Relaxed surfaces of Cu4Se5S (Pmmn)

Miller indices refer to the conventional cell with roughly a = 7.7 Å, b = 8.0 Å, c = 6.4 Å. A slab's termination, or an adsorbate's site, needn't be the most stable one. Unless it was free, the lattice is the bulk crystal's, which may come from another functional.

A (100) slab with Cu2S3Se9 beyond the crystal's formula (22 Cu, 8 S and 34 Se atoms), relaxed in r2SCAN:
64
Lattice="10.2469 0 0 2.4149 9.9583 0 0 0 29.2733" pbc="T T F"
S 2.663 3.711 8.003
Se 9.871 1.436 8.88
Se 4.421 2.384 8.899
Se 11.012 6.92 8.91
Se 6.314 3.675 8.957
Se 2.844 7.953 9.078
Se 10.929 3.418 9.218
Cu 2.821 5.606 9.197
S 8.677 5.299 10.685
Se 10.325 9.737 10.716
Cu 0.098 0.047 10.801
S 2.407 0.343 10.778
Cu 9.691 7.364 10.892
Cu 6.406 5.019 10.955
Cu 3.287 2.456 11.072
Se 3.981 4.879 11.119
Cu 9.301 4.194 12.5
Cu 5.534 9.08 12.475
Se 8.161 8.158 12.6
Cu 7.305 0.75 12.748
Se 6.24 6.757 12.674
Se 2.862 8.483 12.67
Se 4.985 1.656 12.77
Se 10.091 1.94 12.816
Se 1.816 3.181 12.842
Se 6.813 3.158 12.773
Se 11.403 6.869 12.815
Cu 3.083 5.623 13.223
Cu 0.125 0.081 14.637
Se 2.621 0.08 14.637
Cu 3.459 2.38 14.637
S 4.334 4.579 14.637
Cu 6.572 4.957 14.637
Se 8.972 5.245 14.637
Cu 9.722 7.592 14.637
S 10.458 9.804 14.637
Cu 3.083 5.623 16.05
Se 1.816 3.181 16.431
Cu 7.305 0.75 16.525
Se 4.985 1.656 16.504
Se 10.091 1.94 16.457
Se 6.813 3.158 16.5
Se 11.403 6.869 16.459
Se 6.24 6.757 16.599
Se 2.862 8.483 16.603
Se 8.161 8.158 16.673
Cu 9.301 4.194 16.773
Cu 5.534 9.08 16.798
Cu 3.287 2.456 18.201
Se 3.981 4.879 18.154
Cu 6.406 5.019 18.319
Cu 9.691 7.364 18.382
Cu 0.098 0.047 18.473
S 2.407 0.343 18.496
S 8.677 5.299 18.588
Se 10.325 9.737 18.557
Se 10.929 3.418 20.056
Cu 2.821 5.606 20.076
Se 2.844 7.953 20.196
Se 6.314 3.675 20.316
Se 9.871 1.436 20.394
Se 4.421 2.384 20.374
Se 11.012 6.92 20.363
S 2.663 3.711 21.27

A (100) slab with Cu6Se18 beyond the crystal's formula (22 Cu, 4 S and 38 Se atoms), relaxed in r2SCAN:
64
Lattice="6.3346 0 0 0 16.1086 0 0 0 25.5092" pbc="T T F"
Se 4.76 9.313 6.396
Se 3.288 6.002 6.948
Se 4.265 11.497 7.023
Se 1.127 13.357 6.953
Se 1.651 7.689 7.098
Se 5.848 0.947 7.163
Se 0.449 3.036 7.302
Cu 2.735 9.727 7.44
Se 1.536 15.519 7.474
Cu 5.874 8.47 8.504
S 0.973 10.294 8.636
Se 4.742 6.305 8.802
Cu 6.179 12.311 8.792
Se 4.636 14.16 8.878
Cu 5.803 4.166 9.089
Cu 6.243 15.978 9.274
Se 1.515 5.066 10.056
Cu 2.211 9.648 10.376
Se 4.566 9.148 10.519
Se 4.774 11.462 10.723
Se 1.405 12.983 10.821
Se 4.805 0.822 10.942
Se 4.778 3.203 11.048
Cu 3.626 6.024 10.993
Se 1.513 7.295 11.047
Cu 3.597 14.062 10.979
Se 1.406 15.309 11.031
Cu 2.501 3.566 11.525
Cu 6.175 7.991 12.645
Se 1.271 9.933 12.59
Cu 6.183 12.114 12.655
S 4.986 6.041 12.755
S 4.903 14.095 12.755
Se 1.271 2.148 12.919
Cu 6.175 4.091 12.865
Cu 6.183 16.076 12.854
Cu 2.501 8.516 13.984
Se 1.513 4.786 14.463
Cu 3.626 6.057 14.516
Se 4.778 8.878 14.461
Se 1.406 12.881 14.478
Cu 3.597 14.129 14.531
Se 4.805 11.259 14.567
Se 1.405 15.207 14.689
Se 4.774 0.619 14.787
Se 4.566 2.934 14.99
Cu 2.211 2.433 15.133
Se 1.515 7.015 15.453
Cu 6.243 12.212 16.235
Cu 5.803 7.916 16.42
Se 4.636 14.03 16.631
Se 4.742 5.776 16.707
Cu 6.179 15.879 16.718
S 0.973 1.787 16.873
Cu 5.874 3.611 17.006
Se 1.536 12.671 18.036
Cu 2.735 2.354 18.07
Se 0.449 9.046 18.207
Se 5.848 11.135 18.346
Se 1.651 4.393 18.411
Se 4.265 0.585 18.486
Se 3.288 6.08 18.561
Se 1.127 14.833 18.556
Se 4.76 2.768 19.114

A (101) slab (16 Cu, 4 S and 20 Se atoms), relaxed in RPBE:
40
Lattice="8.1596 0 0 0 10.1283 0 0 0 23.7201" pbc="T T F"
Se 2.04 1.865 6.878
Cu 2.04 9.976 7.931
Se 0.85 4.98 7.957
Se 3.23 4.98 7.957
Se 4.91 0.342 8.092
Se 7.329 0.342 8.092
Cu 0.086 2.658 8.197
Cu 3.994 2.658 8.197
S 6.12 3.466 8.878
Cu 6.12 5.496 9.597
S 2.04 8.656 9.642
Cu 2.04 6.274 9.749
Cu 0.089 9.746 10.54
Cu 3.99 9.746 10.54
Se 0.849 2.059 10.709
Se 3.231 2.059 10.709
Se 4.921 7.279 10.692
Se 7.319 7.279 10.692
Cu 6.12 2.969 11.15
Se 6.12 0.542 11.595
Se 2.04 5.797 12.125
Cu 2.04 3.37 12.571
Se 4.929 4.28 13.011
Se 7.311 4.28 13.011
Se 0.841 9.188 13.028
Se 3.239 9.188 13.028
Cu 4.169 6.721 13.18
Cu 8.07 6.721 13.18
Cu 6.12 0.065 13.971
Cu 2.04 0.843 14.123
S 6.12 7.811 14.079
S 2.04 2.873 14.842
Cu 4.166 3.681 15.523
Cu 8.073 3.681 15.523
Se 0.831 5.997 15.628
Se 3.249 5.997 15.628
Se 4.93 1.359 15.763
Se 7.31 1.359 15.763
Cu 6.12 6.491 15.789
Se 6.12 4.474 16.842

A (101) slab with CO added as an adsorbate (1 C, 16 Cu, 1 O, 4 S and 20 Se atoms), relaxed in RPBE with the first 28 atoms held:
42
Lattice="8.1596 0 0 0 10.1283 0 0 0 23.7201" pbc="T T F"
Se 2.04 1.865 5.628
Se 0.85 4.98 6.707
Se 3.23 4.98 6.707
Cu 2.04 9.976 6.681
Se 4.91 0.342 6.842
Se 7.329 0.342 6.842
Cu 0.086 2.658 6.947
Cu 3.994 2.658 6.947
S 6.12 3.466 7.628
Cu 6.12 5.496 8.347
S 2.04 8.656 8.392
Cu 2.04 6.274 8.499
Cu 0.089 9.746 9.29
Cu 3.99 9.746 9.29
Se 4.921 7.279 9.442
Se 7.319 7.279 9.442
Se 0.849 2.059 9.459
Se 3.231 2.059 9.459
Cu 6.12 2.969 9.9
Se 6.12 0.542 10.345
Se 2.04 5.797 10.875
Cu 2.04 3.37 11.321
Se 4.929 4.28 11.761
Se 7.311 4.28 11.761
Se 0.841 9.188 11.778
Se 3.239 9.188 11.778
Cu 4.169 6.721 11.93
Cu 8.07 6.721 11.93
Cu 6.41 9.871 12.597
S 6.112 7.642 12.947
Cu 2.902 0.95 13.113
S 1.963 2.905 13.571
Cu 7.925 3.636 14.165
Cu 3.968 3.89 14.342
Se 0.703 6.005 14.345
Se 6.891 1.318 14.359
Se 3.066 6.144 14.504
Se 4.587 1.583 14.829
Cu 6.227 6.978 15.133
Se 6.048 4.614 15.465
C 6.285 8.071 16.637
O 6.334 8.641 17.632

A (101) slab with CO added as an adsorbate (1 C, 16 Cu, 1 O, 4 S and 20 Se atoms), relaxed in RPBE with the first 28 atoms held:
42
Lattice="8.1596 0 0 0 10.1283 0 0 0 23.7201" pbc="T T F"
Se 2.04 1.865 5.628
Se 0.85 4.98 6.707
Se 3.23 4.98 6.707
Cu 2.04 9.976 6.681
Se 4.91 0.342 6.842
Se 7.329 0.342 6.842
Cu 0.086 2.658 6.947
Cu 3.994 2.658 6.947
S 6.12 3.466 7.628
Cu 6.12 5.496 8.347
S 2.04 8.656 8.392
Cu 2.04 6.274 8.499
Cu 0.089 9.746 9.29
Cu 3.99 9.746 9.29
Se 4.921 7.279 9.442
Se 7.319 7.279 9.442
Se 0.849 2.059 9.459
Se 3.231 2.059 9.459
Cu 6.12 2.969 9.9
Se 6.12 0.542 10.345
Se 2.04 5.797 10.875
Cu 2.04 3.37 11.321
Se 4.929 4.28 11.761
Se 7.311 4.28 11.761
Se 0.841 9.188 11.778
Se 3.239 9.188 11.778
Cu 4.169 6.721 11.93
Cu 8.07 6.721 11.93
Cu 5.877 9.821 12.58
S 6.042 7.587 12.93
Cu 1.433 0.872 13.147
S 2.429 2.817 13.475
Cu 0.369 3.796 13.938
Cu 4.582 3.317 14.065
Se 5.699 1.195 14.427
Se 0.43 6.124 14.441
Cu 5.194 6.299 14.494
Se 7.977 1.64 14.847
Se 2.7 6.514 15.218
Se 5.091 4.635 16.141
C 3.138 4.904 16.374
O 2.375 4.275 17.038

A (101) slab with CO2H added as an adsorbate (1 C, 16 Cu, 1 H, 2 O, 4 S and 20 Se atoms), relaxed in RPBE with the first 28 atoms held:
44
Lattice="8.1596 0 0 0 10.1283 0 0 0 23.7201" pbc="T T F"
Se 2.04 1.865 5.628
Se 0.85 4.98 6.707
Se 3.23 4.98 6.707
Cu 2.04 9.976 6.681
Se 4.91 0.342 6.842
Se 7.329 0.342 6.842
Cu 0.086 2.658 6.947
Cu 3.994 2.658 6.947
S 6.12 3.466 7.628
Cu 6.12 5.496 8.347
S 2.04 8.656 8.392
Cu 2.04 6.274 8.499
Cu 0.089 9.746 9.29
Cu 3.99 9.746 9.29
Se 4.921 7.279 9.442
Se 7.319 7.279 9.442
Se 0.849 2.059 9.459
Se 3.231 2.059 9.459
Cu 6.12 2.969 9.9
Se 6.12 0.542 10.345
Se 2.04 5.797 10.875
Cu 2.04 3.37 11.321
Se 4.929 4.28 11.761
Se 7.311 4.28 11.761
Se 0.841 9.188 11.778
Se 3.239 9.188 11.778
Cu 4.169 6.721 11.93
Cu 8.07 6.721 11.93
Cu 6.272 9.83 12.613
S 6.172 7.56 12.969
Cu 2.656 0.853 13.169
S 1.694 2.831 13.475
Cu 7.677 3.347 14.026
Se 6.481 1.281 14.447
Se 3.046 6.328 14.403
Cu 3.442 3.87 14.517
Cu 5.514 6.315 14.761
Se 4.189 1.593 14.962
Se 7.623 5.374 15.455
Se 4.067 5.337 16.362
H 1.173 4.606 17.286
C 7.414 4.556 17.294
O 0.454 4.291 17.869
O 6.375 4.317 17.855

A (101) slab with CO2H added as an adsorbate (1 C, 16 Cu, 1 H, 2 O, 4 S and 20 Se atoms), relaxed in RPBE with the first 28 atoms held:
44
Lattice="8.1596 0 0 0 10.1283 0 0 0 23.7201" pbc="T T F"
Se 2.04 1.865 5.628
Se 0.85 4.98 6.707
Se 3.23 4.98 6.707
Cu 2.04 9.976 6.681
Se 4.91 0.342 6.842
Se 7.329 0.342 6.842
Cu 0.086 2.658 6.947
Cu 3.994 2.658 6.947
S 6.12 3.466 7.628
Cu 6.12 5.496 8.347
S 2.04 8.656 8.392
Cu 2.04 6.274 8.499
Cu 0.089 9.746 9.29
Cu 3.99 9.746 9.29
Se 4.921 7.279 9.442
Se 7.319 7.279 9.442
Se 0.849 2.059 9.459
Se 3.231 2.059 9.459
Cu 6.12 2.969 9.9
Se 6.12 0.542 10.345
Se 2.04 5.797 10.875
Cu 2.04 3.37 11.321
Se 4.929 4.28 11.761
Se 7.311 4.28 11.761
Se 0.841 9.188 11.778
Se 3.239 9.188 11.778
Cu 4.169 6.721 11.93
Cu 8.07 6.721 11.93
Cu 6.317 9.852 12.569
S 6.139 7.619 12.9
Cu 2.665 0.933 13.076
S 1.784 2.916 13.566
Cu 7.599 3.226 14.023
Se 6.632 1.019 14.541
Cu 3.886 3.71 14.474
Se 3.554 6.108 14.52
Se 1.074 6.151 14.594
Cu 6.272 6.523 14.818
Se 4.297 1.379 14.891
Se 5.997 4.345 15.572
C 0.663 7.466 15.997
O 7.645 7.727 16.212
H 2.514 7.659 16.373
O 1.659 8.029 16.691

A (101) slab (16 Cu, 4 S and 20 Se atoms), relaxed in RPBE with the first 28 atoms held:
40
Lattice="8.1596 0 0 0 10.1283 0 0 0 23.7201" pbc="T T F"
Se 2.04 1.865 5.628
Se 0.85 4.98 6.707
Se 3.23 4.98 6.707
Cu 2.04 9.976 6.681
Se 4.91 0.342 6.842
Se 7.329 0.342 6.842
Cu 0.086 2.658 6.947
Cu 3.994 2.658 6.947
S 6.12 3.466 7.628
Cu 6.12 5.496 8.347
S 2.04 8.656 8.392
Cu 2.04 6.274 8.499
Cu 0.089 9.746 9.29
Cu 3.99 9.746 9.29
Se 4.921 7.279 9.442
Se 7.319 7.279 9.442
Se 0.849 2.059 9.459
Se 3.231 2.059 9.459
Cu 6.12 2.969 9.9
Se 6.12 0.542 10.345
Se 2.04 5.797 10.875
Cu 2.04 3.37 11.321
Se 4.929 4.28 11.761
Se 7.311 4.28 11.761
Se 0.841 9.188 11.778
Se 3.239 9.188 11.778
Cu 4.169 6.721 11.93
Cu 8.07 6.721 11.93
Cu 6.431 9.994 12.629
S 6.113 7.736 12.837
Cu 2.854 0.935 13.116
S 1.938 2.894 13.581
Cu 7.874 3.632 14.225
Cu 3.942 3.814 14.436
Se 0.689 5.988 14.355
Se 6.881 1.307 14.464
Se 3.091 6.09 14.476
Cu 6.055 6.517 14.617
Se 4.543 1.506 14.864
Se 5.993 4.505 15.66
